Relaxed point defects in CuGaS2 (P-4m2)

Each is one defect in a periodic cell, named by the atoms that it adds and removes. Nearby atoms may have rearranged, and its site needn't be the most stable one. Unless it was free, the lattice is the bulk crystal's, which may come from another functional.

One S vacancy (Cu12Ga12S23, charge +2), relaxed in r2SCAN:
47
Lattice="-3.7179 -7.4358 -5.3689 3.7179 -7.4358 5.3689 -7.4358 3.7179 5.3689" pbc="T T T"
Ga -6.15 -5.579 -2.278
S -1.93 -11.167 -1.355
S -5.502 -7.464 -1.293
S -1.907 -7.467 -1.306
S -5.496 -3.694 -1.292
S -1.887 -3.693 -1.319
Cu -7.418 -7.405 -0.057
Cu -0.02 -7.473 -0.007
Cu -7.384 -3.763 -0.018
Cu -0.008 -3.694 -0.001
Cu -3.699 -7.43 0.092
Cu -3.679 -3.733 0.078
S -3.731 -9.311 1.324
S -0.039 -9.347 1.327
S -7.417 -5.588 1.33
S -3.702 -5.576 1.349
S -0.017 -5.584 1.294
S -7.354 -1.873 1.306
S -3.665 -1.848 1.308
S 0.011 -1.817 1.327
Ga -5.605 -9.282 2.658
Ga -1.899 -9.276 2.68
Ga -9.274 -5.593 2.653
Ga -5.554 -5.577 2.696
Ga -1.843 -5.577 2.697
Ga -5.473 -1.864 2.684
Ga -1.843 -1.882 2.68
Ga -8.749 -1.87 3.042
S -5.526 -11.145 4.022
S -5.534 -7.45 4.045
S -1.847 -7.44 4.05
S 1.81 -7.429 4.005
S -5.585 -3.713 4.04
S -1.861 -3.718 4.048
S -5.583 0.007 4.027
Cu -7.46 -7.028 5
Cu -3.726 -3.695 5.345
Cu -3.685 -7.444 5.378
Cu -0.006 -7.435 5.377
Cu -0.033 -3.722 5.392
S -3.766 -5.567 6.644
S -0.072 -5.583 6.686
S -3.723 -1.842 6.661
Ga -5.595 -5.565 8.002
Ga -1.964 -5.577 8.027
Ga -5.579 -1.856 7.997
Cu -3.723 -4.137 10.369

One S vacancy (Cu12Ga12S23, charge -2), loosely relaxed in r2SCAN:
47
Lattice="-3.7179 -7.4358 -5.3689 3.7179 -7.4358 5.3689 -7.4358 3.7179 5.3689" pbc="T T T"
Cu -3.662 -6.8 -4.623
Ga -5.421 -5.588 -3.239
Ga -1.833 -9.275 -2.616
S -5.57 -7.352 -1.437
S -1.814 -7.391 -1.359
S -5.584 -3.829 -1.443
S -1.826 -3.779 -1.378
S -1.809 -11.173 -1.29
Cu -3.716 -7.449 -0.086
Cu -7.422 -3.745 -0.09
Cu -3.727 -3.737 -0.095
Cu 0.003 -7.527 0.031
Cu -7.386 -7.406 -0.04
Cu -0.014 -3.631 0.022
Cu 0.005 -11.79 0.754
S -7.247 -1.872 1.243
S -0.019 -9.498 1.304
S -3.758 -9.287 1.316
S -7.427 -5.569 1.337
S -3.743 -5.592 1.305
S 0.018 -5.577 1.3
S -3.661 -1.889 1.293
S 0.048 -1.664 1.314
Ga -9.427 -1.869 2.222
Ga -1.867 -5.577 2.636
Ga -1.888 -9.377 2.683
Ga -5.593 -9.292 2.716
Ga 1.81 -9.318 2.749
Ga -5.582 -5.603 2.713
Ga 1.859 -5.581 2.711
Ga -5.517 -1.846 2.661
Ga -1.826 -1.796 2.675
S -1.86 -7.454 3.971
S -5.549 -3.718 4.046
S -1.848 -3.7 3.987
S -5.569 0.008 4.05
S -5.679 -11.108 4.114
S -5.651 -7.458 4.099
S 1.887 -7.425 4.074
Cu -3.723 -7.429 5.324
Cu -0.012 -7.439 5.344
Cu 0.007 -3.722 5.339
Cu -3.684 -3.719 5.371
S -3.796 -5.573 6.705
S -0.211 -5.568 6.651
S -3.718 -1.841 6.684
Ga -1.949 -5.536 8.085

One S vacancy (Cu12Ga12S23, charge +1, atomic moments summing to 0.7 μB), relaxed in r2SCAN:
47
Lattice="-3.7179 -7.4358 -5.3689 3.7179 -7.4358 5.3689 -7.4358 3.7179 5.3689" pbc="T T T"
Ga -6.494 -5.61 -2
S -1.98 -7.471 -1.36
S -1.98 -3.655 -1.37
S -1.924 -11.161 -1.345
S -5.419 -7.506 -1.313
S -5.43 -3.697 -1.334
Cu -7.381 -7.335 -0.139
Cu -7.351 -3.829 -0.111
Cu -3.682 -7.452 0.135
Cu -3.688 -3.727 0.11
S -0.062 -9.26 1.286
S -0.024 -5.577 1.327
S -7.33 -1.933 1.269
S 0.027 -1.898 1.285
S -3.615 -1.832 1.306
S -3.735 -9.328 1.352
S -7.4 -5.588 1.361
S -3.693 -5.581 1.353
Ga 1.789 -9.271 2.628
Ga -5.458 -1.874 2.609
Ga -5.62 -9.271 2.654
Ga -1.892 -9.291 2.691
Ga -9.282 -5.582 2.657
Ga -5.534 -5.579 2.713
Ga -1.852 -5.589 2.725
Ga -1.804 -1.89 2.684
Ga -8.353 -1.845 3.326
S -5.562 -11.143 4.003
S 1.812 -7.407 3.996
S -5.558 -3.701 4.024
S -5.582 0 3.982
S -5.534 -7.454 4.059
S -1.853 -7.448 4.06
S -1.857 -3.727 4.055
Cu -7.456 -7.002 5.013
Cu -7.457 3.279 5.015
Cu -7.5 -3.658 5.258
Cu -7.497 -0.067 5.254
Cu -3.691 -7.477 5.416
Cu 0.002 -7.417 5.374
Cu -3.722 -3.678 5.362
Cu -0.027 -3.728 5.403
S -3.814 -5.564 6.633
S -3.731 -1.798 6.639
S -0.093 -5.582 6.689
Ga -1.991 -5.572 7.974
Ga -5.571 -1.837 8.003

One S vacancy (Cu12Ga12S23, charge -1, atomic moments summing to 0.7 μB), relaxed in r2SCAN:
47
Lattice="-3.7179 -7.4358 -5.3689 3.7179 -7.4358 5.3689 -7.4358 3.7179 5.3689" pbc="T T T"
Cu -3.692 -6.813 -4.73
Ga -5.393 -5.576 -3.139
Ga -1.839 -9.285 -2.628
S -5.571 -7.347 -1.452
S -5.568 -3.819 -1.451
S -1.843 -7.379 -1.385
S -1.839 -3.795 -1.401
S -1.799 -11.172 -1.268
Cu -3.726 -7.433 -0.086
Cu -7.396 -3.763 -0.084
Cu -3.72 -3.745 -0.088
Cu -0.01 -7.506 0.017
Cu -7.392 -7.411 -0.049
Cu -0.011 -3.656 0.015
Cu 0.01 -11.77 0.653
S -7.329 -1.886 1.247
S 0.001 -9.46 1.313
S -3.759 -9.274 1.317
S -7.43 -5.584 1.337
S -3.748 -5.593 1.316
S 0.018 -5.579 1.315
S -3.702 -1.887 1.286
S 0.029 -1.7 1.311
Ga -9.459 -1.873 2.29
Ga -1.871 -5.571 2.647
Ga -1.884 -9.351 2.673
Ga -5.59 -9.291 2.721
Ga 1.856 -9.312 2.739
Ga -5.59 -5.611 2.724
Ga 1.867 -5.579 2.718
Ga -5.556 -1.865 2.66
Ga -1.856 -1.807 2.663
S -1.856 -7.449 3.985
S -1.855 -3.693 3.993
S -5.574 -0.003 4.038
S -5.661 -11.111 4.127
S -5.658 -7.47 4.129
S 1.916 -7.422 4.101
S -5.564 -3.725 4.051
Cu -3.713 -7.434 5.334
Cu -0.012 -7.437 5.342
Cu -0.007 -3.701 5.332
Cu -3.693 -3.712 5.369
S -0.124 -5.557 6.65
S -3.744 -5.571 6.702
S -3.715 -1.838 6.689
Ga -1.897 -5.541 8.09

One Ga vacancy (Cu12Ga11S24, charge -3), relaxed in r2SCAN:
47
Lattice="-3.7179 -7.4358 -5.3689 3.7179 -7.4358 5.3689 -7.4358 3.7179 5.3689" pbc="T T T"
Cu -3.755 -7.396 -5.32
Ga -5.478 -5.567 -2.784
Ga -1.869 -9.196 -2.583
S -1.861 -3.744 -1.353
S -1.855 -11.16 -1.331
S -5.584 -7.421 -1.338
S -1.858 -7.407 -1.337
S -5.594 -3.729 -1.348
Cu -3.686 -3.686 -0.052
Cu -3.712 -11.156 0.004
Cu -0.015 -11.203 0.043
Cu -3.678 -7.455 -0.032
Cu -0.034 -7.465 -0.042
Cu -7.436 -7.433 0
Cu -7.415 -3.675 0.042
Cu -0.048 -3.685 -0.042
S -3.739 -9.294 1.344
S 0.008 -9.29 1.33
S -7.451 -5.582 1.338
S -3.733 -5.57 1.305
S 0.01 -5.573 1.293
S -7.469 -1.855 1.348
S -3.711 -1.855 1.333
S 0.019 -1.867 1.34
S 0.04 -13.017 1.356
Ga -1.854 -5.57 2.639
Ga -5.67 -1.845 2.588
Ga -5.579 -9.302 2.729
Ga -1.839 -9.313 2.676
Ga -5.591 -5.562 2.684
Ga 1.835 -5.573 2.695
Ga -1.844 -1.827 2.661
Ga 1.836 -9.389 2.777
S -1.861 -7.419 4.013
S 1.853 -7.425 4.03
S -5.561 -3.702 4.032
S -1.853 -3.713 4.023
S -5.573 -0.001 4.037
S -5.59 -11.163 4.073
S -5.571 -7.423 4.059
Cu -3.681 -7.474 5.413
Cu -0.003 -7.433 5.365
Cu -3.712 -3.721 5.37
S -3.738 -5.567 6.708
S -0.031 -5.574 6.706
S -3.717 -1.859 6.711
Ga -1.883 -5.577 8.062

One Ga vacancy (Cu12Ga11S24, charge -2, atomic moments summing to 0.9 μB), relaxed in r2SCAN:
47
Lattice="-3.7179 -7.4358 -5.3689 3.7179 -7.4358 5.3689 -7.4358 3.7179 5.3689" pbc="T T T"
Ga -5.504 -5.58 -2.774
Ga -1.85 -9.195 -2.608
S -5.59 -3.733 -1.352
S -1.857 -11.155 -1.344
S -5.582 -7.43 -1.34
S -1.857 -7.414 -1.332
S -1.866 -3.74 -1.344
Cu -3.706 -11.157 0.003
Cu -3.675 -7.459 -0.035
Cu -0.047 -7.477 -0.032
Cu -7.437 -7.427 -0.003
Cu -3.685 -3.688 -0.043
Cu -0.064 -3.679 -0.031
Cu -7.409 -3.641 0.047
Cu -0.048 -14.809 0.062
Cu -0.028 -11.219 0.053
S -3.734 -9.294 1.334
S 0.017 -9.304 1.32
S -7.442 -5.571 1.326
S -3.733 -5.573 1.305
S 0.014 -5.576 1.293
S -3.72 -1.855 1.325
S 0.013 -1.852 1.331
S 0.048 -13.012 1.38
S -7.493 -1.85 1.385
Ga -1.858 -5.572 2.646
Ga -5.67 -1.843 2.599
Ga -5.58 -9.296 2.714
Ga -1.845 -9.314 2.677
Ga -5.59 -5.562 2.684
Ga 1.853 -5.573 2.684
Ga -1.863 -1.837 2.665
Ga 1.866 -9.387 2.763
S -1.853 -7.427 4.012
S 1.854 -7.427 4.024
S -5.561 -3.705 4.034
S -1.847 -3.716 4.023
S -5.576 0.004 4.042
S -5.587 -11.147 4.072
S -5.574 -7.426 4.057
Cu -3.689 -7.497 5.41
Cu 0.001 -7.43 5.369
Cu -3.712 -3.729 5.368
S -3.726 -5.577 6.698
S -0.033 -5.573 6.702
S -3.711 -1.858 6.695
Ga -1.88 -5.572 8.068

One interstitial S atom (Cu12Ga12S25, charge -2), loosely relaxed in r2SCAN:
49
Lattice="-3.7179 -7.4358 -5.3689 3.7179 -7.4358 5.3689 -7.4358 3.7179 5.3689" pbc="T T T"
Ga -5.14 -5.799 -2.535
S -3.206 -6.779 -1.626
S -1.922 -11.15 -1.429
S -5.563 -3.783 -1.373
S -1.928 -3.669 -1.403
S -5.952 -7.678 -1.248
Cu -7.446 -3.787 -0.096
Cu -3.757 -3.749 0.016
Cu -0.168 -3.682 0.004
Cu -3.635 -11.239 0.085
Cu -4.197 -7.432 0.286
S -0.001 -12.852 1.011
S -7.529 -5.788 0.971
S -7.424 -1.905 1.22
S -3.729 -9.328 1.347
S 0.028 -9.269 1.331
S -0.14 -5.52 1.332
S -3.749 -1.873 1.285
S -0.096 -1.805 1.261
S -3.989 -5.503 1.467
Ga -9.308 -5.641 2.47
Ga -9.334 -1.793 2.512
Ga -1.834 -9.352 2.682
Ga -5.6 -9.198 2.709
Ga -2.049 -5.612 2.664
Ga 1.736 -5.598 2.688
Ga -5.593 -1.856 2.663
Ga -1.912 -1.932 2.688
Ga -6.065 -5.328 2.799
S -8.025 -4.269 3.621
S -5.814 0.019 3.939
S -5.603 -11.122 3.984
S -1.867 -7.471 4.019
S 1.798 -7.44 4.027
S -5.585 -7.314 3.998
S -1.732 -3.79 4.027
S -5.245 -3.514 4.175
Cu -7.489 -7.271 5.193
Cu -3.734 -7.454 5.333
Cu -4.107 -0.294 5.298
Cu -0.038 -7.406 5.399
Cu -3.43 -3.714 5.475
Cu -7.083 -3.613 5.558
S -3.675 -5.602 6.677
S 0.143 -5.627 6.786
S -3.779 -1.913 6.793
Ga -5.548 -5.556 8.035
Ga -1.772 -5.55 8.001
Cu -3.745 -3.671 10.66

One interstitial S atom (Cu12Ga12S25, charge -1, atomic moments summing to 0.7 μB), loosely relaxed in r2SCAN:
49
Lattice="-3.7179 -7.4358 -5.3689 3.7179 -7.4358 5.3689 -7.4358 3.7179 5.3689" pbc="T T T"
Ga -1.976 -5.392 -2.842
Ga -5.35 -5.734 -2.64
S -3 -6.9 -1.615
S -1.928 -11.198 -1.421
S -5.59 -3.788 -1.364
S -1.919 -3.647 -1.354
S -5.85 -7.599 -1.324
Cu -3.686 -11.207 0.039
Cu -7.449 -3.76 -0.047
Cu -3.765 -3.749 -0.004
Cu -0.103 -3.706 -0.01
Cu -4.073 -7.402 0.253
S -0.062 -12.869 1.063
S -7.461 -5.731 1.052
S -3.744 -9.318 1.33
S -0.108 -5.55 1.317
S -7.478 -1.887 1.276
S -3.762 -1.865 1.28
S -0.049 -1.832 1.257
S 0.022 -9.317 1.367
S -3.927 -5.503 1.447
Ga -9.277 -5.728 2.486
Ga -1.892 -1.92 2.638
Ga -5.613 -1.826 2.649
Ga -1.862 -9.347 2.688
Ga -5.608 -9.223 2.701
Ga -2 -5.618 2.665
Ga 1.755 -5.626 2.68
Ga -5.916 -5.387 2.763
S -8.212 -4.252 3.717
S -5.598 -11.115 4.006
S -1.888 -7.47 4.027
S 1.817 -7.438 4.043
S -5.598 -7.338 4.006
S -1.775 -3.761 4.006
S -5.738 0.028 3.971
S -5.334 -3.561 4.115
Cu -7.501 -7.304 5.217
Cu -3.757 -7.449 5.346
Cu -3.968 -0.208 5.305
Cu -0.03 -7.413 5.372
Cu -3.508 -3.72 5.431
Cu -7.134 -3.685 5.564
S -3.699 -5.595 6.686
S 0.074 -5.601 6.74
S -3.774 -1.907 6.751
Ga -1.813 -5.536 8.018
Ga -5.553 -5.547 8.061
Cu -3.729 -3.686 10.699

One interstitial Ga atom (Cu12Ga13S24, charge +3), relaxed in r2SCAN:
49
Lattice="-3.7179 -7.4358 -5.3689 3.7179 -7.4358 5.3689 -7.4358 3.7179 5.3689" pbc="T T T"
Ga -1.843 -9.302 -2.656
Ga -5.786 -5.571 -2.559
Ga -1.868 -5.569 -2.363
S -1.802 -11.176 -1.327
S -5.558 -7.446 -1.311
S -5.619 -3.69 -1.283
S -1.818 -7.496 -1.225
S -1.862 -3.656 -1.192
Cu -7.435 -7.397 -0.053
Cu -3.714 -7.436 0
Cu -3.771 -3.712 0.042
Cu -7.531 -3.642 0.002
Cu 0.044 -7.467 0.065
Cu 0.017 -3.715 0.078
S -3.653 -9.326 1.229
S 0.022 -9.331 1.349
S -7.46 -5.553 1.281
S -3.697 -5.59 1.3
S 0.005 -5.595 1.342
S -3.69 -1.839 1.319
S 0.047 -1.834 1.336
S 0.002 -13.015 1.512
S -7.469 -1.836 1.495
Ga -5.587 -9.288 2.354
Ga -5.57 -5.388 2.536
Ga -1.859 -9.29 2.677
Ga 1.845 -9.291 2.732
Ga -1.848 -5.581 2.697
Ga -1.822 -1.866 2.673
Ga -5.387 -1.849 2.799
S -5.604 -11.124 3.854
S -5.575 -7.457 3.856
S -1.836 -3.72 4.029
S -1.862 -7.454 4.051
S 1.894 -7.421 4.063
S -5.582 -3.715 4.062
S -5.612 0.014 4.069
Cu -3.696 -3.76 5.322
Cu 0.034 -3.751 5.311
Cu -7.376 -11.104 5.388
Ga -5.597 -9.277 5.368
Cu -7.375 -7.491 5.386
Cu -3.745 -7.482 5.351
Cu 0.014 -7.441 5.35
S -3.79 -1.861 6.565
S -3.787 -5.594 6.65
S -0.036 -5.58 6.655
Ga -1.914 -5.745 7.914
Ga -5.575 -1.866 8.045

One interstitial Ga atom (Cu12Ga13S24, charge +1), loosely relaxed in r2SCAN:
49
Lattice="-3.7179 -7.4358 -5.3689 3.7179 -7.4358 5.3689 -7.4358 3.7179 5.3689" pbc="T T T"
Ga -1.857 -9.232 -2.662
Ga -5.655 -5.586 -2.715
Ga -1.887 -5.594 -2.664
S -1.881 -11.128 -1.363
S -5.591 -3.694 -1.416
S -5.563 -7.412 -1.346
S -1.915 -3.709 -1.334
S -1.849 -7.409 -1.246
Cu -0.049 -11.128 -0.041
Cu -7.402 -7.41 -0.046
Cu -3.731 -7.389 0.012
Cu 0.017 -7.404 0.031
Cu -3.812 -3.697 0.016
Cu -0.054 -3.686 -0.042
Cu -6.621 -3.731 0.514
Ga -9.066 -3.7 0.7
S -0.089 -12.954 1.304
S -3.734 -9.274 1.275
S -0.039 -9.286 1.279
S -3.688 -5.551 1.345
S -0.005 -5.529 1.293
S -0.062 -1.862 1.314
S -3.713 -1.836 1.342
S -7.27 -5.693 1.43
S -7.275 -1.755 1.433
Ga 1.803 -9.312 2.647
Ga -5.603 -9.197 2.576
Ga -1.888 -9.237 2.632
Ga -1.821 -5.539 2.683
Ga -1.878 -1.861 2.703
Ga -5.44 -5.596 2.809
Ga -5.451 -1.805 2.821
S -5.851 -11.139 3.761
S -1.874 -7.418 4.009
S 1.714 -7.423 3.956
S -5.574 -7.49 4.095
S -5.55 -3.705 4.101
S -1.871 -3.703 4.06
S -5.574 0.09 4.095
Cu -3.698 -7.478 5.331
Cu 3.445 -7.4 5.338
Cu -0.004 -3.699 5.34
Cu -0.06 -7.446 5.376
Cu -3.699 -3.734 5.416
S -3.783 -5.627 6.645
S -0.04 -5.567 6.637
S -3.747 -1.823 6.627
Ga -1.908 -5.643 7.938
Ga -5.586 -1.821 8.004

One interstitial Ga atom (Cu12Ga13S24, charge +2, atomic moments summing to 0.8 μB), loosely relaxed in r2SCAN:
49
Lattice="-3.7179 -7.4358 -5.3689 3.7179 -7.4358 5.3689 -7.4358 3.7179 5.3689" pbc="T T T"
Ga -5.651 -5.603 -2.717
Ga -1.908 -9.31 -2.597
Ga -1.927 -5.517 -2.579
S -5.563 -3.695 -1.441
S -1.874 -11.168 -1.308
S -5.577 -7.418 -1.34
S -1.849 -7.414 -1.282
S -1.911 -3.664 -1.278
Cu -0.021 -11.129 -0.009
Cu -3.724 -7.396 -0.017
Cu 0.002 -7.415 0.022
Cu -3.831 -3.698 0.032
Cu -0.04 -3.707 -0.008
Cu -6.603 -3.714 0.478
Ga -8.982 -3.7 0.69
S -0.036 -12.959 1.326
S -3.73 -9.269 1.263
S -0.016 -9.28 1.301
S -3.708 -5.563 1.329
S -0.007 -5.553 1.311
S -0.034 -1.876 1.333
S -3.732 -1.83 1.329
S -7.376 -5.667 1.387
S -7.395 -1.754 1.39
Ga -5.598 -9.173 2.556
Ga -1.885 -9.224 2.624
Ga 1.824 -9.28 2.67
Ga -1.839 -5.549 2.682
Ga -1.896 -1.861 2.704
Ga -5.475 -5.562 2.77
Ga -5.488 -1.831 2.779
S -5.732 -11.136 3.777
S -1.873 -7.421 4.019
S 1.791 -7.415 4.014
S -1.875 -3.707 4.049
S -5.601 -7.449 4.052
S -5.579 -3.699 4.081
S -5.607 0.049 4.068
Cu -3.73 -7.441 5.311
Cu 3.599 -7.419 5.343
Cu -3.722 0.015 5.306
Cu -0.037 -7.443 5.357
Cu -3.715 -3.723 5.382
Cu -0.025 -3.706 5.353
S -3.777 -5.603 6.649
S -0.032 -5.576 6.637
S -3.755 -1.83 6.632
Ga -1.897 -5.668 7.935
Ga -5.587 -1.834 8.021

S in place of one Cu atom (Cu11Ga12S25, charge +1), relaxed in r2SCAN:
48
Lattice="-3.7179 -7.4358 -5.3689 3.7179 -7.4358 5.3689 -7.4358 3.7179 5.3689" pbc="T T T"
S -3.273 -7.43 -4.694
Ga -5.78 -5.559 -2.616
S -1.836 -11.236 -1.31
S -5.61 -7.413 -1.295
S -1.851 -7.421 -1.275
S -5.547 -3.69 -1.341
S -1.84 -3.638 -1.298
Cu -3.734 -7.405 -0.011
Cu -7.409 -3.728 -0.029
Cu -3.705 -3.706 0.006
Cu 0.02 -3.607 0.03
S -3.72 -9.288 1.237
S -0.016 -9.35 1.266
S -7.456 -5.563 1.32
S -3.744 -5.563 1.309
S -0.025 -5.514 1.283
S -7.464 -1.863 1.292
S -3.767 -1.839 1.298
S -0.007 -12.934 1.546
S -0.01 -1.919 1.553
Ga -5.595 -9.287 2.567
Ga -1.884 -9.293 2.619
Ga -5.591 -5.573 2.678
Ga -1.881 -5.578 2.652
Ga -5.622 -1.852 2.665
Ga -9.17 -5.605 2.824
Ga -2.053 -1.85 2.78
Ga -9.172 -1.817 2.809
S -5.41 -11.169 3.814
S 1.846 -7.451 3.908
S -5.593 -7.472 3.988
S -1.862 -7.451 3.984
S -5.597 -3.708 4.019
S -1.862 -3.733 4.041
S -5.605 0.034 3.996
Cu 0.033 -7.481 5.244
Cu -3.723 -7.479 5.286
Cu -3.736 -3.73 5.33
Cu -7.413 -7.537 5.383
Cu -7.413 -3.707 5.395
Cu 0.009 -3.741 5.353
Cu -3.778 0.033 5.353
S -3.751 -5.615 6.589
S -0.02 -5.636 6.597
S -3.744 -1.851 6.61
Ga -1.906 -5.601 7.926
Ga -5.585 -5.557 7.978
Ga -5.585 -1.898 7.986

S in place of one Ga atom (Cu12Ga11S25, charge +1), loosely relaxed in r2SCAN:
48
Lattice="-3.7179 -7.4358 -5.3689 3.7179 -7.4358 5.3689 -7.4358 3.7179 5.3689" pbc="T T T"
Ga -5.571 -5.578 -2.728
S -5.556 -3.729 -1.355
S -1.884 -11.193 -1.319
S -5.564 -7.418 -1.326
S -1.851 -7.592 -1.202
S -1.875 -3.569 -1.179
Cu -0.03 -11.189 -0.023
Cu -7.43 -7.438 0
Cu -3.73 -7.418 0.022
Cu 0.007 -7.421 0.038
Cu -7.406 -3.675 -0.032
Cu -3.702 -3.651 0.032
Cu -0.033 -3.643 0.013
S -0.116 -13.01 1.193
S -7.321 -1.836 1.211
S -3.725 -9.288 1.319
S 0.007 -9.307 1.317
S -7.441 -5.558 1.302
S -3.739 -5.542 1.327
S -0.004 -5.536 1.315
S -3.693 -1.813 1.347
S 0.027 -1.806 1.347
Ga -5.592 -9.289 2.683
Ga -1.85 -9.302 2.67
Ga 1.858 -9.325 2.7
Ga -9.277 -5.673 2.659
Ga -5.6 -5.553 2.681
Ga -1.87 -5.56 2.678
Ga -1.84 -1.852 2.7
Ga -5.558 -1.831 2.683
S -9.12 -2.226 2.834
S -5.579 -11.15 4.04
S -5.59 -7.411 4.024
S -1.85 -7.433 4.03
S 1.824 -7.444 4.022
S -5.593 -3.697 4.038
S -1.873 -3.713 4.046
S -5.579 0.014 4.055
Cu -3.7 -7.432 5.324
Cu 3.678 -7.382 5.325
Cu -0.008 -7.408 5.374
Cu -3.733 -3.727 5.371
Cu -0.03 -3.716 5.375
S -3.738 -5.586 6.69
S -0.036 -5.567 6.694
S -3.724 -1.861 6.683
Ga -1.878 -5.573 8.048
Ga -5.579 -1.886 8.047

Cu in place of one S atom (Cu13Ga12S23, charge +1), relaxed in r2SCAN:
48
Lattice="-3.7179 -7.4358 -5.3689 3.7179 -7.4358 5.3689 -7.4358 3.7179 5.3689" pbc="T T T"
Ga -1.852 -9.261 -2.654
Ga -5.464 -5.577 -2.726
Ga -1.946 -5.582 -2.711
S -1.92 -11.165 -1.319
S -5.596 -7.41 -1.314
S -1.855 -7.425 -1.295
S -5.555 -3.733 -1.316
S -1.827 -3.733 -1.306
Cu 0.011 -7.475 0.043
Cu -3.728 -7.433 -0.015
Cu -7.376 -3.726 0.036
Cu -3.691 -3.713 -0.006
Cu 0.026 -3.676 0.058
Cu 0.019 -12.995 1.02
S -3.715 -9.289 1.329
S -3.719 -5.579 1.324
S -0.007 -5.578 1.33
S -7.452 -1.873 1.338
S -3.748 -1.861 1.338
S 0.006 -9.336 1.371
S -7.44 -5.587 1.351
S -0.023 -1.812 1.38
Ga -5.565 -9.291 2.674
Ga -1.881 -9.309 2.718
Ga -5.564 -5.559 2.686
Ga -1.876 -5.568 2.695
Ga -5.599 -1.862 2.704
Ga -1.919 -1.834 2.725
S -1.852 -7.436 4.047
S 1.819 -7.439 4.049
S -5.512 -11.146 4.054
S -5.529 -7.443 4.065
S -5.582 -3.723 4.067
S -1.871 -3.708 4.054
S -5.578 0.002 4.055
Cu -7.449 -7.136 5.12
Cu -7.424 3.431 5.133
Cu -3.672 -7.458 5.405
Cu -0.033 -7.429 5.402
Cu -3.721 -3.725 5.376
Cu -0.055 -3.724 5.403
Cu -3.734 0.001 5.391
S -3.694 -5.576 6.702
S 0.035 -5.572 6.699
S -3.707 -1.862 6.703
Ga -1.823 -5.597 8.049
Ga -5.572 -1.866 8.034
Ga -5.536 -5.619 8.069

Cu in place of one S atom (Cu13Ga12S23, charge -1), loosely relaxed in r2SCAN:
48
Lattice="-3.7179 -7.4358 -5.3689 3.7179 -7.4358 5.3689 -7.4358 3.7179 5.3689" pbc="T T T"
Ga -5.559 -5.589 -3.04
Ga -1.813 -9.227 -2.612
S -5.581 -7.389 -1.357
S -5.584 -3.788 -1.375
S -1.924 -11.152 -1.305
S -1.795 -7.393 -1.304
S -1.802 -3.758 -1.307
Cu -3.706 -7.433 -0.058
Cu -3.714 -3.721 -0.063
Cu -7.384 -7.423 0.018
Cu -7.363 -3.73 0.036
Cu 0.021 -7.474 0.058
Cu 0.012 -3.694 0.054
Cu 0.048 -13.012 1.054
S -3.756 -9.269 1.328
S -3.714 -5.577 1.309
S -0.002 -5.581 1.342
S -7.191 -1.866 1.329
S -3.628 -1.888 1.324
S -0.044 -9.329 1.385
S -7.409 -5.585 1.374
S 0.041 -1.839 1.392
Ga -9.275 -1.856 2.414
Ga -1.928 -9.352 2.737
Ga -5.584 -9.295 2.714
Ga -5.535 -5.55 2.701
Ga -1.878 -5.571 2.69
Ga 1.843 -5.582 2.71
Ga -5.448 -1.847 2.717
Ga -1.837 -1.816 2.741
Ga 1.803 -9.36 2.761
S -1.883 -7.44 4.025
S -5.55 -11.136 4.105
S -5.533 -7.43 4.081
S 1.781 -7.441 4.071
S -5.547 -3.717 4.085
S -1.88 -3.711 4.05
S -5.552 -0.001 4.102
Cu -7.454 -7.146 5.16
Cu -7.477 3.425 5.181
Cu -3.681 -7.43 5.437
Cu -0.069 -7.446 5.416
Cu -3.706 -3.716 5.42
Cu -0.057 -3.715 5.419
S -0.241 -5.577 6.681
S -3.725 -1.847 6.738
S -3.811 -5.563 6.751
Ga -1.958 -5.589 8.105

Cu in place of one S atom (Cu13Ga12S23, charge -3), loosely relaxed in r2SCAN:
48
Lattice="-3.7179 -7.4358 -5.3689 3.7179 -7.4358 5.3689 -7.4358 3.7179 5.3689" pbc="T T T"
Ga -5.299 -5.597 -2.97
Ga -2.04 -5.586 -2.886
Ga -1.866 -9.196 -2.633
S -1.948 -11.092 -1.332
S -5.59 -7.453 -1.299
S -1.812 -7.412 -1.261
S -5.582 -3.725 -1.335
S -1.811 -3.737 -1.304
Cu -3.707 -3.678 -0.052
Cu -3.716 -7.474 -0.009
Cu -7.388 -3.701 0.047
Cu 0.018 -3.686 0.036
Cu -7.414 -7.42 0.05
Cu 0.101 -13.051 0.836
S -0.075 -9.334 1.324
S -3.653 -5.559 1.273
S 0.04 -5.569 1.343
S -3.662 -1.87 1.346
S -0.021 -1.819 1.338
S -3.786 -9.286 1.377
S -7.413 -5.563 1.383
S -7.286 -1.857 1.372
Ga 1.781 -9.37 2.725
Ga -1.919 -9.337 2.733
Ga -5.495 -5.556 2.684
Ga -1.833 -5.573 2.666
Ga -5.512 -1.843 2.71
Ga -1.852 -1.827 2.746
Ga -5.619 -9.297 2.792
Ga 1.877 -5.566 2.778
S 1.757 -7.482 4.032
S -1.885 -7.422 4.024
S -1.874 -3.731 4.047
S -5.552 -11.191 4.086
S -5.563 -7.403 4.09
S -5.531 -3.705 4.081
S -5.551 0.003 4.093
Cu -7.491 -7.227 5.168
Cu -3.695 -7.446 5.433
Cu -0.064 -7.434 5.411
Cu -7.399 -3.744 5.407
Cu -3.704 -3.716 5.443
Cu -0.049 -3.718 5.435
S -3.776 -5.576 6.747
S -0.097 -5.586 6.695
S -3.714 -1.844 6.753
Ga -1.862 -5.602 8.053
Cu -3.778 -4.004 10.488
